Relaxed structures from a DFT study of these cases:
- Ta (Im-3m)
- pseudomorphic Ta on monolayer WS2

They can include metastable forms and reference structures, such as a clean host or a free molecule. Learned potentials proposed many of the starting structures, and made any amorphous part.

Whole layers (S2TaW, net moment 0.8 μB), relaxed in r2SCAN+rVV10:
4
Lattice="3.1701 0 0 1.5851 2.7454 0 0 0 25.1" pbc="T T F"
S 1.585 0 1.596
W 1.585 1.83 3.129
S 1.585 1.83 5.561
Ta 1.585 0 7.166

Whole layers (S2TaW, net moment 0.2 μB), relaxed in r2SCAN+rVV10:
4
Lattice="3.1701 0 0 1.5851 2.7454 0 0 0 25.1" pbc="T T F"
S 1.585 0.915 1.984
W 0 0 3.538
S 1.585 0.915 5.15
Ta 1.585 0.915 7.58

Whole layers (S2TaW), relaxed in r2SCAN+rVV10:
4
Lattice="3.1701 0 0 1.5851 2.7454 0 0 0 25.1" pbc="T T F"
S 1.387 0.801 2.043
W 4.557 2.631 3.584
S 1.387 0.801 5.271
Ta 4.557 2.631 6.794

Whole layers (S2TaW), relaxed in PBEsol:
4
Lattice="3.1463 0 0 1.5732 2.7248 0 0 0 24.9115" pbc="T T F"
S 1.573 0.908 1.952
W 0 0 3.503
S 1.573 0.908 5.179
Ta 0 0 6.703

Whole layers (S2TaW), relaxed in rev-vdW-DF2:
4
Lattice="3.1733 0 0 1.5866 2.7482 0 0 0 25.1254" pbc="T T F"
S 1.587 0.916 1.967
W 0 0 3.525
S 1.587 0.916 5.222
Ta 0 0 6.768

Whole layers (S2Ta2W, net moment 0.5 μB), relaxed in r2SCAN+rVV10:
5
Lattice="3.1701 0 0 1.5851 2.7454 0 0 0 25.1" pbc="T T F"
S 1.75 0.82 1.92
W 1.75 2.65 3.465
S 1.743 0.824 5.119
Ta 1.725 2.664 6.845
Ta 0.956 1.279 9.016

Whole layers (S2Ta2W, net moment 0.5 μB), relaxed in r2SCAN+rVV10:
5
Lattice="3.1701 0 0 1.5851 2.7454 0 0 0 25.1" pbc="T T F"
S 1.585 0.74 1.92
W 1.585 2.57 3.465
S 1.585 0.731 5.119
Ta 1.585 2.541 6.845
Ta 3.17 2.568 9.016

Whole layers (S2Ta2W, net moment 0.5 μB), relaxed in r2SCAN+rVV10:
5
Lattice="3.1701 0 0 1.5851 2.7454 0 0 0 25.1" pbc="T T F"
S 1.578 0.911 1.96
W 4.748 2.741 3.505
S 1.586 0.915 5.159
Ta 0.018 0.011 6.885
Ta 2.372 1.37 9.056

Whole layers (S2Ta2W, net moment 0.9 μB), relaxed in r2SCAN+rVV10:
5
Lattice="3.1701 0 0 1.5851 2.7454 0 0 0 25.1" pbc="T T F"
S 1.586 0.914 1.967
W 1.586 2.745 3.526
S 1.586 0.915 5.116
Ta 1.583 0.916 7.723
Ta 3.169 1.831 9.681

Whole layers (S2Ta2W, net moment 1.2 μB), relaxed in r2SCAN+rVV10:
5
Lattice="3.1701 0 0 1.5851 2.7454 0 0 0 25.1" pbc="T T F"
S 1.623 0.937 1.979
W 0.036 0.021 3.539
S 1.629 0.94 5.13
Ta 1.522 0.879 7.723
Ta 3.907 2.256 9.841

Whole layers (S2Ta2W), relaxed in PBEsol:
5
Lattice="3.1463 0 0 1.5732 2.7248 0 0 0 24.9115" pbc="T T F"
S 1.737 0.814 1.886
W 1.736 2.631 3.439
S 1.727 0.819 5.09
Ta 1.712 2.645 6.805
Ta 0.954 1.266 8.98

Whole layers (S2Ta2W), relaxed in rev-vdW-DF2:
5
Lattice="3.1733 0 0 1.5866 2.7482 0 0 0 25.1254" pbc="T T F"
S 1.753 0.82 1.901
W 1.753 2.652 3.462
S 1.745 0.825 5.129
Ta 1.725 2.669 6.875
Ta 0.958 1.279 9.047

Whole layers (S2Ta3W, net moment 0.5 μB), relaxed in r2SCAN+rVV10:
6
Lattice="3.1701 0 0 1.5851 2.7454 0 0 0 25.1" pbc="T T F"
S 1.719 0.838 1.912
W 1.72 2.67 3.455
S 1.715 0.845 5.13
Ta 1.714 2.667 6.79
Ta 1.004 1.241 9.118
Ta 3.386 2.627 11.356

Whole layers (S2Ta3W, net moment 0.5 μB), relaxed in r2SCAN+rVV10:
6
Lattice="3.1701 0 0 1.5851 2.7454 0 0 0 25.1" pbc="T T F"
S 1.722 0.836 1.952
W 1.722 2.666 3.496
S 1.724 0.835 5.16
Ta 1.723 2.666 6.821
Ta 0.977 1.266 9.09
Ta 1.805 2.618 11.242

Whole layers (S2Ta3W, net moment 0.7 μB), relaxed in r2SCAN+rVV10:
6
Lattice="3.1701 0 0 1.5851 2.7454 0 0 0 25.1" pbc="T T F"
S 1.591 0.912 1.95
W 1.59 2.742 3.51
S 1.594 0.915 5.103
Ta 1.572 0.909 7.681
Ta 3.934 2.285 9.979
Ta 2.344 2.271 12.21

Whole layers (S2Ta3W, net moment 0.8 μB), relaxed in r2SCAN+rVV10:
6
Lattice="3.1701 0 0 1.5851 2.7454 0 0 0 25.1" pbc="T T F"
S 1.587 0.914 1.956
W 1.587 2.744 3.515
S 1.587 0.914 5.111
Ta 1.585 0.915 7.669
Ta 3.167 1.832 9.792
Ta 1.581 0.918 11.83

Whole layers (S2Ta3W, net moment 1.3 μB), relaxed in r2SCAN+rVV10:
6
Lattice="3.1701 0 0 1.5851 2.7454 0 0 0 25.1" pbc="T T F"
S 1.343 0.778 1.939
W 4.512 2.608 3.499
S 1.345 0.78 5.092
Ta 1.325 0.764 7.65
Ta 3.663 2.113 9.874
Ta 1.284 0.736 12.02

Whole layers (S2Ta3W), relaxed in PBEsol:
6
Lattice="3.1463 0 0 1.5732 2.7248 0 0 0 24.9115" pbc="T T F"
S 1.832 0.759 1.88
W 1.833 2.575 3.432
S 1.837 0.756 5.091
Ta 1.836 2.573 6.747
Ta 1.112 1.174 9.018
Ta 1.937 2.514 11.16

Whole layers (S2Ta3W), relaxed in rev-vdW-DF2:
6
Lattice="3.1733 0 0 1.5866 2.7482 0 0 0 25.1254" pbc="T T F"
S 1.847 0.766 1.899
W 1.848 2.597 3.459
S 1.853 0.762 5.135
Ta 1.849 2.596 6.814
Ta 1.122 1.184 9.088
Ta 1.958 2.534 11.237
